Relaxed structures from a DFT study of a Si dangling bond (backed by two Si and one O) near the interface of SiO2 on Si0.75Ge0.25(001) strained to Si

They can include metastable forms and reference structures, such as a clean host or a free molecule. Learned potentials proposed many of the starting structures, and made any amorphous part.

A reaction's end (Ge20H8O69Si113), relaxed in HSE06:
210
Lattice="10.8886 0 0 0 10.8886 0 0.5327 0.1803 30.2467" pbc="T T T"
O 2.862 8.213 0.175
O 8.363 2.749 0.272
Si 4.445 4.16 0.633
Si 1.693 7.127 0.587
Si 3.981 9.322 0.672
Si 1.347 1.177 0.777
Si 7.284 1.596 0.762
Si 7.497 7.369 0.816
Si 9.178 9.108 0.784
Si 9.444 3.841 0.888
Si 2.843 5.438 1.845
Si 0.122 8.185 1.989
Si 5.62 8.203 1.968
Si 0.097 2.613 2.138
Si 5.692 2.775 2.051
Si 8.311 5.521 2.063
Si 2.836 10.839 2.07
Si 8.312 10.869 2.098
Si 4.227 1.401 3.332
Si 1.534 4.073 3.308
Si 4.223 6.784 3.276
Si 6.983 4.137 3.442
Si 9.723 6.808 3.412
Si 1.477 9.494 3.416
Si 6.882 9.564 3.419
Si 9.647 1.302 3.501
Si 2.895 2.764 4.713
Si 2.891 8.141 4.701
Si 8.319 8.2 4.725
Si 8.331 2.751 4.786
Ge 0.169 5.398 4.769
Ge 5.528 5.447 4.771
Ge 0.128 10.827 4.847
Ge 5.526 10.914 4.797
Ge 6.959 6.844 6.15
Ge 1.534 1.397 6.152
Ge 6.952 1.404 6.185
Si 4.194 4.074 6.177
Si 9.678 4.055 6.184
Ge 1.553 6.808 6.162
Si 4.173 9.499 6.152
Si 9.621 9.485 6.207
Si 8.319 5.428 7.52
Si 5.558 8.194 7.537
Si 11.017 8.152 7.535
Si 2.858 10.872 7.534
Si 0.138 2.721 7.562
Si 5.564 2.755 7.552
Si 2.88 5.429 7.571
Si 8.303 10.882 7.563
Si 4.197 1.38 8.87
Si 9.648 1.37 8.921
Si 1.519 4.058 8.908
Si 6.963 4.083 8.898
Si 4.216 6.83 8.916
Si 9.66 6.792 8.881
Si 1.49 9.512 8.886
Si 6.925 9.531 8.904
Si 8.304 8.158 10.22
Si 2.892 2.731 10.272
Si 8.308 2.745 10.291
Ge 5.585 5.436 10.29
Ge 11.008 5.403 10.272
Si 2.858 8.199 10.274
Ge 5.531 10.909 10.271
Ge 11.005 10.855 10.293
Si 9.602 9.469 11.641
Ge 1.542 1.364 11.679
Ge 6.897 1.416 11.703
Si 4.226 4.065 11.688
Si 9.658 4.063 11.702
Ge 1.519 6.792 11.674
Ge 6.983 6.83 11.697
Si 4.167 9.567 11.68
Si 11.042 2.716 13.037
Si 10.938 8.105 13.004
Si 5.556 8.234 12.989
Si 8.23 10.817 12.98
Si 2.919 5.427 13.06
Si 8.338 5.427 13.092
Si 2.863 10.899 13.134
Si 5.537 2.781 13.157
Si 9.613 1.287 14.238
Si 1.421 9.431 14.312
Si 1.556 4.053 14.392
Si 4.268 6.885 14.361
Si 6.878 9.524 14.416
Si 6.976 4.134 14.493
Si 9.644 6.801 14.488
Si 4.183 1.418 14.553
Si 10.894 10.751 15.577
Si 8.374 2.647 15.678
Si 2.805 8.153 15.69
Ge 11.092 5.41 15.792
Ge 5.77 5.743 15.831
Si 8.259 8.211 15.792
Si 3.016 2.971 15.93
Ge 5.579 10.914 15.891
O 1.06 0.876 16.312
Si 10.072 3.619 16.952
Si 7.3 1.163 17.132
Si 4.201 4.601 17.062
Si 1.81 6.569 17.108
Si 3.957 9.608 17.079
Si 9.406 9.751 17.071
Si 0.802 2.012 17.435
O 2.308 2.626 17.425
Ge 6.932 7.177 17.497
O 3.023 5.602 17.63
O 8.367 10.905 17.625
H 3.026 10.534 17.78
O 5.021 3.979 18.321
H 9.63 4.002 18.304
O 6.805 2.021 18.427
O 1.09 7.207 18.419
O 9.987 8.957 18.382
Si 5.33 8.567 18.605
O 11.194 1.25 18.769
Si 6.315 3.411 19.09
O 7.542 4.478 19.143
O 9.582 6.426 19.194
Si 10.625 7.677 19.151
Si 8.005 6.027 19.381
O 5.918 9.863 19.442
O 4.75 7.545 19.757
Si 10.907 1.266 20.353
O 5.825 3.12 20.584
O 11.038 8.166 20.633
O 9.318 1.204 20.711
O 0.65 2.629 20.907
Si 5.621 10.426 20.934
O 4.63 0.806 20.989
O 7.738 6.322 20.968
O 0.685 10.803 20.961
O 3.238 2.985 21.227
Si 4.696 2.358 21.442
Si 4.557 7.691 21.363
O 7.022 10.909 21.546
O 1.585 4.986 21.63
Si 10.917 9.462 21.59
O 3.037 7.281 21.715
Si 8.576 0.269 21.819
Si 1.77 3.368 21.792
O 4.912 9.224 21.764
O 9.335 9.731 21.83
O 5.526 6.715 22.196
Si 7.012 6.132 22.408
Si 2.319 6.097 22.545
O 6.952 4.58 22.878
O 5.194 2.538 22.971
O 0.756 9.186 22.993
O 8.712 0.968 23.257
O 1.52 2.848 23.296
O 3.455 5.279 23.353
O 1.317 6.721 23.636
O 7.723 6.982 23.59
Si 6.171 3.509 23.82
H 1.939 3.28 24.043
Si 0.657 8.09 24.17
O 10.02 7.777 24.511
Si 8.082 1.232 24.709
O 7.179 2.57 24.655
O 5.289 4.335 24.894
Si 3.9 5.144 24.888
Si 8.582 7.238 24.936
O 7.207 10.826 25.172
O 1.391 8.643 25.477
O 2.699 4.286 25.567
O 4.081 6.594 25.553
O 9.329 1.51 25.693
O 8.72 5.824 25.73
O 7.949 8.38 25.904
O 5.445 8.859 25.955
H 2.834 10.623 26.101
Si 6.889 9.58 26.165
O 0.773 2.702 26.41
Si 4.561 7.682 26.649
Si 2.153 9.446 26.65
Si 10.159 2.245 26.852
Si 2.023 3.616 26.872
O 9.391 3.636 27.233
Si 8.999 5.218 27.206
O 3.257 8.411 27.272
O 3.15 2.694 27.567
O 5.359 4.184 27.647
O 6.912 10.206 27.668
O 10.218 6.094 27.848
O 5.424 6.861 27.758
O 1.083 9.935 27.761
O 1.605 4.802 27.877
O 10.295 1.119 28.026
O 5.373 1.479 27.995
O 7.648 5.411 28.063
Si 4.603 2.875 28.243
Si 6.065 5.485 28.331
Si 6.17 0.275 28.742
Si 0.574 5.646 28.789
Si 11.029 10.758 28.78
H 0.526 2.63 29.1
H 1.236 2.807 29.192
O 1.433 6.835 29.466
O 9.95 9.746 29.45
H 7.771 7.296 29.629
O 5.141 10.261 29.607
O 7.258 0.995 29.689
O 4.444 3.204 29.818
O 5.81 5.41 29.937
O 1.009 0.377 30.042
O 10.811 4.757 29.952
H 2.704 2.223 30.193

A reaction's end (Ge20H8O69Si113), relaxed in HSE06:
210
Lattice="10.8886 0 0 0 10.8886 0 0.5327 0.1803 30.2467" pbc="T T T"
O 2.831 8.195 0.159
O 8.329 2.713 0.272
Si 4.419 4.143 0.616
Si 1.674 7.107 0.608
Si 3.952 9.308 0.644
Si 1.286 1.223 0.707
Si 7.256 1.564 0.774
Si 7.467 7.369 0.792
Si 9.147 9.101 0.758
Si 9.445 3.778 0.854
H 3.037 2.397 1.612
H 2.553 2.986 1.589
Si 2.838 5.454 1.868
Si 5.673 2.759 2.05
Si 8.325 5.514 1.995
Si 0.096 8.195 1.972
Si 5.598 8.204 1.959
Si 2.824 10.873 2.004
Si 8.301 10.851 2.103
Si 0.07 2.611 2.172
Si 4.231 1.368 3.346
Si 1.493 4.104 3.337
Si 4.218 6.793 3.283
Si 6.992 4.137 3.401
Si 9.703 6.805 3.389
Si 1.466 9.523 3.37
Si 6.867 9.552 3.419
Si 9.63 1.282 3.514
Si 2.88 2.759 4.701
Si 2.877 8.166 4.679
Si 8.304 8.187 4.716
Si 8.319 2.752 4.776
Ge 0.137 5.423 4.786
Ge 5.538 5.442 4.752
Ge 0.126 10.819 4.847
Ge 5.526 10.897 4.813
Ge 1.526 1.398 6.149
Ge 6.95 6.837 6.149
Ge 6.945 1.409 6.184
Si 4.19 4.072 6.156
Si 9.659 4.056 6.185
Ge 1.543 6.833 6.153
Si 4.159 9.496 6.157
Si 9.613 9.477 6.197
Si 5.552 2.757 7.548
Si 2.875 5.437 7.548
Si 8.305 5.427 7.525
Si 5.547 8.188 7.535
Si 11.006 8.157 7.539
Si 2.848 10.875 7.535
Si 11.016 2.723 7.557
Si 8.299 10.883 7.553
Si 4.189 1.382 8.869
Si 9.642 1.369 8.918
Si 1.514 4.064 8.894
Si 6.95 4.082 8.899
Si 4.206 6.826 8.912
Si 9.653 6.79 8.88
Si 1.48 9.517 8.888
Si 6.919 9.532 8.895
Si 8.297 8.16 10.216
Si 2.884 2.737 10.266
Si 8.3 2.744 10.288
Ge 5.575 5.436 10.29
Ge 11.005 5.403 10.268
Si 2.85 8.199 10.271
Ge 5.527 10.909 10.267
Ge 10.998 10.86 10.295
Si 9.595 9.471 11.64
Ge 1.536 1.37 11.677
Ge 6.891 1.416 11.702
Si 4.217 4.066 11.689
Si 9.654 4.063 11.697
Ge 1.514 6.793 11.673
Ge 6.977 6.832 11.693
Si 4.162 9.567 11.676
Si 11.037 2.719 13.036
Si 10.934 8.108 13.003
Si 5.551 8.237 12.987
Si 8.225 10.818 12.98
Si 2.913 5.43 13.061
Si 8.334 5.429 13.088
Si 2.859 10.902 13.13
Si 5.531 2.782 13.156
Si 9.609 1.288 14.236
Si 1.419 9.434 14.312
Si 1.551 4.056 14.393
Si 4.265 6.887 14.362
Si 6.873 9.526 14.416
Si 6.972 4.136 14.49
Si 9.64 6.803 14.486
Si 4.178 1.419 14.553
Si 10.891 10.753 15.577
Si 8.371 2.649 15.676
Si 2.805 8.158 15.692
Ge 11.088 5.414 15.792
Ge 5.768 5.745 15.831
Si 8.256 8.213 15.79
Si 3.012 2.973 15.931
Ge 5.576 10.916 15.892
O 1.058 0.875 16.316
Si 10.068 3.622 16.95
Si 7.298 1.166 17.132
Si 4.199 4.601 17.063
Si 1.809 6.572 17.107
Si 3.958 9.61 17.086
Si 9.404 9.752 17.07
Si 0.797 2.014 17.435
O 2.303 2.628 17.426
Ge 6.933 7.178 17.498
O 3.021 5.604 17.63
O 8.365 10.907 17.623
H 3.026 10.535 17.784
O 5.019 3.98 18.323
H 9.624 4.005 18.301
O 6.805 2.024 18.427
O 1.092 7.212 18.418
O 9.986 8.96 18.381
Si 5.338 8.573 18.611
O 11.186 1.257 18.772
Si 6.314 3.414 19.091
O 7.541 4.481 19.142
O 9.585 6.429 19.193
Si 10.626 7.682 19.151
Si 8.008 6.029 19.381
O 5.93 9.867 19.45
O 4.762 7.548 19.763
Si 10.912 1.274 20.358
O 5.827 3.122 20.586
O 11.043 8.173 20.632
O 9.326 1.216 20.732
O 0.662 2.638 20.903
Si 5.635 10.429 20.944
O 4.639 0.806 20.997
O 7.747 6.322 20.969
O 0.693 10.81 20.96
O 3.248 2.988 21.242
Si 4.572 7.693 21.369
Si 4.705 2.358 21.45
O 1.591 4.996 21.635
Si 10.927 9.468 21.59
O 7.034 10.918 21.558
O 3.049 7.289 21.718
Si 8.587 0.274 21.836
Si 1.777 3.377 21.796
O 4.932 9.223 21.773
O 9.347 9.736 21.837
O 5.538 6.71 22.2
Si 7.023 6.123 22.409
Si 2.33 6.105 22.549
O 6.97 4.569 22.873
O 5.212 2.531 22.977
O 0.773 9.192 22.991
O 8.728 0.961 23.282
O 1.515 2.856 23.297
O 3.47 5.281 23.344
O 1.341 6.734 23.65
O 7.733 6.965 23.596
Si 6.191 3.504 23.823
H 1.943 3.282 24.044
Si 0.666 8.102 24.172
O 10.026 7.785 24.496
Si 8.089 1.221 24.731
O 7.198 2.568 24.667
O 5.307 4.342 24.887
Si 3.909 5.135 24.878
Si 8.597 7.236 24.936
O 7.194 10.819 25.172
O 2.711 4.256 25.536
O 1.372 8.668 25.49
O 4.067 6.583 25.557
O 9.325 1.468 25.741
O 8.76 5.836 25.747
O 7.949 8.375 25.897
O 5.438 8.846 25.956
H 2.831 10.631 26.129
Si 6.883 9.568 26.161
O 0.771 2.69 26.41
Si 4.547 7.673 26.651
Si 2.143 9.455 26.67
Si 2.046 3.58 26.843
Si 10.162 2.243 26.875
O 9.374 3.625 27.219
Si 9.001 5.208 27.219
O 3.243 8.404 27.275
O 3.172 2.646 27.516
O 5.359 4.171 27.625
O 6.918 10.185 27.665
O 5.41 6.85 27.758
O 1.081 9.949 27.791
O 1.647 4.762 27.856
O 10.222 6.037 27.916
O 5.396 1.466 27.983
O 10.342 1.177 28.091
O 7.638 5.408 28.055
Si 4.609 2.855 28.216
Si 6.055 5.472 28.32
Si 6.163 0.247 28.735
Si 0.598 5.535 28.802
Si 10.999 10.755 28.802
O 9.894 9.732 29.416
O 1.404 6.731 29.527
H 7.721 7.315 29.605
O 5.111 10.226 29.567
O 7.236 0.943 29.712
O 4.423 3.193 29.784
H 2.397 2.263 29.916
O 10.904 4.486 29.87
O 5.797 5.387 29.925
O 0.907 0.322 30.128

A reaction's end (Ge20H8O69Si113), relaxed in r2SCAN:
210
Lattice="10.8886 0 0 0 10.8886 0 0.5327 0.1803 30.2467" pbc="T T T"
O 2.824 8.203 0.132
O 8.331 2.711 0.242
Si 4.419 4.144 0.603
Si 1.667 7.115 0.59
Si 3.948 9.315 0.624
Si 1.278 1.222 0.696
Si 9.134 9.097 0.742
Si 7.257 1.565 0.759
Si 9.444 3.78 0.833
Si 7.456 7.368 0.766
H 3.026 2.396 1.593
H 2.556 2.992 1.564
Si 2.83 5.455 1.851
Si 5.592 8.208 1.942
Si 5.675 2.762 2.039
Si 8.321 5.516 1.974
Si 0.09 8.199 1.959
Si 2.826 10.879 1.991
Si 8.299 10.852 2.092
Si 0.063 2.615 2.162
Si 4.233 1.371 3.339
Si 1.487 4.108 3.329
Si 4.214 6.794 3.271
Si 6.993 4.14 3.392
Si 9.699 6.805 3.378
Si 1.462 9.528 3.36
Si 6.862 9.555 3.41
Si 9.627 1.283 3.508
Si 2.877 2.762 4.695
Ge 5.537 5.446 4.743
Si 2.872 8.168 4.673
Si 8.301 8.188 4.711
Si 8.316 2.754 4.773
Ge 0.132 5.427 4.781
Ge 0.126 10.823 4.841
Ge 5.524 10.899 4.809
Ge 1.525 1.4 6.146
Ge 1.539 6.836 6.148
Ge 6.948 6.839 6.145
Ge 6.943 1.411 6.182
Si 4.19 4.075 6.151
Si 9.658 4.059 6.183
Si 4.157 9.498 6.153
Si 9.613 9.479 6.193
Si 5.551 2.758 7.548
Si 2.873 5.44 7.546
Si 8.302 5.43 7.526
Si 5.547 8.188 7.533
Si 11.006 8.16 7.539
Si 2.846 10.879 7.535
Si 11.017 2.724 7.556
Si 8.298 10.885 7.553
Si 4.188 1.383 8.874
Si 9.643 1.37 8.921
Si 1.514 4.066 8.897
Si 6.948 4.085 8.903
Si 4.207 6.826 8.915
Si 9.652 6.792 8.885
Si 1.479 9.52 8.893
Si 6.918 9.534 8.898
Si 8.296 8.162 10.225
Si 2.883 2.739 10.275
Si 8.301 2.747 10.294
Ge 5.573 5.438 10.298
Ge 11.004 5.403 10.274
Si 2.852 8.201 10.277
Ge 5.525 10.91 10.272
Ge 10.998 10.863 10.304
Ge 1.535 1.373 11.688
Ge 6.891 1.417 11.705
Si 4.218 4.068 11.7
Si 9.656 4.064 11.708
Ge 1.514 6.793 11.676
Ge 6.977 6.832 11.703
Si 9.596 9.474 11.65
Si 4.166 9.568 11.686
Si 10.937 8.104 13.011
Si 5.556 8.238 13.002
Si 8.223 10.825 12.99
Si 11.039 2.72 13.054
Si 2.91 5.434 13.073
Si 8.335 5.432 13.102
Si 2.86 10.904 13.141
Si 5.537 2.783 13.166
Si 9.604 1.29 14.255
Si 1.419 9.431 14.319
Si 1.553 4.06 14.415
Si 4.267 6.888 14.377
Si 6.879 9.53 14.434
Si 6.976 4.136 14.508
Si 9.648 6.802 14.503
Si 4.185 1.421 14.566
Si 10.896 10.753 15.589
Si 8.373 2.653 15.708
Si 2.804 8.161 15.707
Ge 11.09 5.415 15.825
Ge 5.769 5.742 15.846
Si 8.273 8.222 15.807
Si 3.025 2.975 15.949
Ge 5.579 10.92 15.911
O 1.074 0.894 16.294
Si 10.076 3.62 16.987
Si 4.207 4.605 17.086
Si 1.814 6.578 17.13
Si 3.956 9.615 17.1
Si 9.419 9.759 17.101
Si 7.298 1.164 17.159
Si 0.81 2.006 17.443
O 2.318 2.623 17.45
Ge 6.94 7.183 17.501
O 3.027 5.608 17.657
O 8.369 10.907 17.657
H 3.027 10.539 17.807
O 5.017 3.979 18.352
H 9.651 3.984 18.351
O 1.106 7.22 18.449
O 9.995 8.973 18.423
O 6.802 2.012 18.463
Si 5.344 8.57 18.613
O 11.198 1.203 18.758
Si 6.32 3.414 19.113
O 7.549 4.481 19.146
O 9.591 6.426 19.199
Si 10.633 7.681 19.178
Si 8.009 6.034 19.383
O 5.944 9.864 19.453
O 4.765 7.54 19.762
Si 10.921 1.251 20.346
O 5.845 3.133 20.616
O 9.332 1.198 20.716
O 11.04 8.152 20.671
O 0.673 2.627 20.867
Si 5.641 10.428 20.948
O 4.646 0.808 20.997
O 7.739 6.332 20.97
O 0.703 10.796 20.973
O 3.256 2.991 21.241
Si 4.564 7.688 21.369
Si 4.712 2.359 21.463
O 1.586 4.995 21.603
Si 10.934 9.459 21.619
O 7.038 10.918 21.571
O 3.035 7.297 21.715
Si 8.594 0.277 21.841
Si 1.774 3.375 21.774
O 4.935 9.219 21.775
O 9.354 9.736 21.871
O 5.517 6.69 22.201
Si 7.011 6.12 22.409
Si 2.321 6.097 22.532
O 6.98 4.562 22.872
O 5.21 2.526 22.998
O 0.791 9.188 23.017
O 8.736 0.997 23.273
O 1.492 2.863 23.277
O 3.465 5.267 23.323
O 1.329 6.708 23.645
O 7.705 6.975 23.597
Si 6.196 3.507 23.833
H 1.935 3.281 24.024
Si 0.663 8.078 24.181
O 10.013 7.774 24.479
Si 8.094 1.225 24.73
O 7.199 2.575 24.691
O 5.315 4.367 24.884
Si 3.905 5.143 24.863
Si 8.585 7.227 24.931
O 7.202 10.809 25.146
O 2.711 4.256 25.522
O 4.045 6.598 25.537
O 1.361 8.614 25.518
O 9.329 1.451 25.749
O 8.745 5.816 25.729
O 7.949 8.362 25.907
O 5.435 8.853 25.93
Si 6.886 9.564 26.145
H 2.806 10.613 26.094
O 0.771 2.691 26.4
Si 4.547 7.681 26.634
Si 2.137 9.441 26.669
Si 2.05 3.579 26.832
Si 10.165 2.241 26.877
O 9.368 3.619 27.218
Si 8.999 5.203 27.207
O 3.255 8.414 27.284
O 3.175 2.637 27.499
O 5.354 4.179 27.608
O 6.926 10.181 27.65
O 5.421 6.857 27.733
O 1.664 4.767 27.847
O 1.083 9.949 27.793
O 10.227 6.04 27.886
O 5.412 1.471 27.954
O 10.35 1.188 28.105
O 7.643 5.408 28.055
Si 4.614 2.854 28.198
Si 6.056 5.477 28.305
Si 6.166 0.247 28.715
Si 0.6 5.542 28.781
Si 10.995 10.752 28.803
O 9.878 9.729 29.397
O 1.395 6.749 29.503
O 5.101 10.231 29.54
H 7.705 7.328 29.577
O 7.241 0.937 29.697
O 4.433 3.182 29.771
O 10.905 4.486 29.847
H 2.368 2.258 29.888
O 5.79 5.397 29.911
O 0.898 0.299 30.141

A reaction's end (Ge20H8O69Si113), relaxed in r2SCAN:
210
Lattice="10.8886 0 0 0 10.8886 0 0.5327 0.1803 30.2467" pbc="T T T"
O 2.858 8.226 0.148
O 8.37 2.755 0.243
Si 4.443 4.154 0.624
Si 1.687 7.139 0.563
Si 7.288 1.603 0.743
Si 3.979 9.333 0.651
Si 1.344 1.192 0.77
Si 7.488 7.37 0.791
Si 9.17 9.106 0.769
Si 9.443 3.852 0.872
Si 2.831 5.437 1.823
Si 5.699 2.781 2.043
Si 8.305 5.526 2.05
Si 0.12 8.191 1.977
Si 5.614 8.208 1.951
Si 0.091 2.624 2.131
Si 2.84 10.851 2.055
Si 8.31 10.873 2.084
Si 4.23 1.407 3.326
Si 1.528 4.082 3.303
Si 4.216 6.785 3.259
Si 6.982 4.144 3.439
Si 9.721 6.811 3.403
Si 1.476 9.505 3.402
Si 6.878 9.57 3.409
Si 9.643 1.306 3.494
Si 2.893 2.77 4.708
Si 2.887 8.146 4.692
Si 8.316 8.205 4.72
Ge 5.525 0.029 4.793
Si 8.329 2.754 4.786
Ge 0.164 5.405 4.766
Ge 5.524 5.454 4.763
Ge 0.127 10.834 4.84
Ge 1.533 1.401 6.147
Ge 6.956 6.848 6.145
Si 4.172 9.503 6.147
Ge 6.95 1.408 6.184
Si 4.194 4.08 6.173
Si 9.678 4.06 6.184
Ge 1.551 6.815 6.158
Si 9.622 9.491 6.203
Si 8.315 5.434 7.521
Si 5.558 8.196 7.536
Si 11.016 8.156 7.536
Si 2.856 10.877 7.532
Si 0.139 2.724 7.562
Si 5.563 2.758 7.553
Si 2.877 5.435 7.569
Si 8.302 10.887 7.563
Si 4.196 1.382 8.875
Si 9.65 1.372 8.925
Si 1.518 4.062 8.912
Si 6.961 4.088 8.903
Si 4.217 6.832 8.919
Si 9.659 6.795 8.885
Si 1.489 9.517 8.891
Si 6.924 9.535 8.907
Si 8.302 8.161 10.228
Si 2.891 2.734 10.281
Si 8.309 2.749 10.298
Ge 5.584 5.439 10.298
Ge 11.007 5.404 10.279
Si 2.859 8.202 10.281
Ge 5.53 10.911 10.277
Ge 11.005 10.859 10.303
Ge 1.541 1.369 11.69
Ge 6.898 1.417 11.707
Si 4.226 4.068 11.7
Si 9.661 4.065 11.714
Ge 1.519 6.793 11.677
Ge 6.984 6.831 11.707
Si 9.602 9.473 11.652
Si 4.171 9.568 11.691
Si 10.94 8.101 13.012
Si 5.561 8.236 13.004
Si 8.228 10.823 12.991
Si 11.043 2.717 13.055
Si 2.916 5.431 13.072
Si 8.34 5.43 13.107
Si 2.863 10.902 13.145
Si 5.543 2.782 13.168
Si 9.608 1.288 14.258
Si 1.42 9.428 14.32
Si 1.558 4.058 14.414
Si 4.27 6.886 14.377
Si 6.884 9.528 14.435
Si 6.98 4.133 14.512
Si 9.652 6.8 14.507
Si 4.189 1.42 14.566
Si 10.899 10.751 15.592
Si 8.377 2.65 15.711
Si 2.803 8.155 15.704
Ge 11.093 5.409 15.826
Ge 5.771 5.74 15.846
Si 8.276 8.22 15.811
Si 3.029 2.974 15.948
Ge 5.582 10.917 15.911
O 1.079 0.892 16.294
Si 10.08 3.615 16.991
Si 4.209 4.604 17.086
Si 1.814 6.574 17.132
Si 3.953 9.612 17.092
Si 9.422 9.757 17.104
Si 7.3 1.16 17.161
Si 0.817 2.003 17.445
O 2.324 2.622 17.45
Ge 6.939 7.179 17.503
O 3.029 5.606 17.658
O 8.371 10.904 17.66
H 3.025 10.537 17.801
O 5.019 3.979 18.351
H 9.653 3.981 18.353
O 9.996 8.969 18.427
O 6.803 2.009 18.463
O 1.105 7.215 18.45
Si 5.333 8.562 18.605
O 11.214 1.197 18.76
Si 6.32 3.41 19.114
O 7.549 4.477 19.153
O 9.588 6.421 19.2
Si 10.631 7.675 19.18
Si 8.006 6.031 19.385
O 5.927 9.858 19.444
O 4.748 7.534 19.753
Si 10.914 1.238 20.345
O 5.839 3.126 20.614
O 9.319 1.176 20.687
O 11.035 8.142 20.675
O 0.653 2.612 20.885
Si 5.622 10.421 20.938
O 4.634 0.805 20.993
O 7.732 6.337 20.97
O 0.693 10.785 20.979
O 3.242 2.984 21.223
Si 4.545 7.682 21.36
Si 4.699 2.357 21.455
O 1.576 4.979 21.607
Si 10.922 9.449 21.622
O 7.022 10.901 21.558
O 3.02 7.282 21.71
Si 8.578 0.266 21.818
Si 1.766 3.361 21.777
O 4.909 9.214 21.764
O 9.34 9.726 21.866
O 5.502 6.69 22.194
Si 6.997 6.127 22.407
Si 2.31 6.084 22.533
O 6.961 4.57 22.872
O 5.184 2.535 22.991
O 0.77 9.178 23.025
O 8.715 1.006 23.239
O 1.506 2.844 23.284
O 3.451 5.261 23.336
O 1.31 6.692 23.638
O 7.687 6.99 23.593
Si 6.175 3.512 23.827
H 1.94 3.268 24.031
Si 0.651 8.06 24.184
O 10.006 7.751 24.493
Si 8.087 1.237 24.7
O 7.177 2.574 24.675
O 5.301 4.362 24.893
Si 3.899 5.15 24.875
Si 8.566 7.224 24.932
O 7.22 10.815 25.144
O 4.063 6.61 25.533
O 1.37 8.583 25.514
O 2.707 4.283 25.561
O 9.338 1.502 25.683
O 8.694 5.8 25.715
O 7.952 8.367 25.915
O 5.446 8.867 25.929
Si 6.896 9.578 26.149
H 2.808 10.597 26.054
O 0.774 2.701 26.401
Si 4.564 7.69 26.633
Si 2.148 9.43 26.649
Si 10.161 2.241 26.847
Si 2.025 3.616 26.866
O 9.389 3.628 27.234
Si 8.992 5.21 27.196
O 3.272 8.421 27.281
O 3.143 2.687 27.569
O 5.343 4.194 27.631
O 5.439 6.869 27.734
O 6.925 10.206 27.652
O 10.215 6.1 27.817
O 1.094 9.939 27.767
O 1.61 4.808 27.87
O 10.288 1.115 28.022
O 5.384 1.48 27.954
O 7.648 5.4 28.069
Si 4.606 2.87 28.227
Si 6.062 5.488 28.319
Si 6.176 0.28 28.718
Si 0.571 5.663 28.768
Si 11.028 10.759 28.778
H 11.376 2.652 29.09
H 1.201 2.815 29.17
O 1.425 6.867 29.432
O 9.944 9.742 29.434
H 7.761 7.305 29.601
O 5.136 10.27 29.58
O 7.263 1.003 29.666
O 4.473 3.177 29.811
O 10.808 4.785 29.942
O 5.795 5.419 29.926
O 0.999 0.384 30.046
H 2.68 2.247 30.172
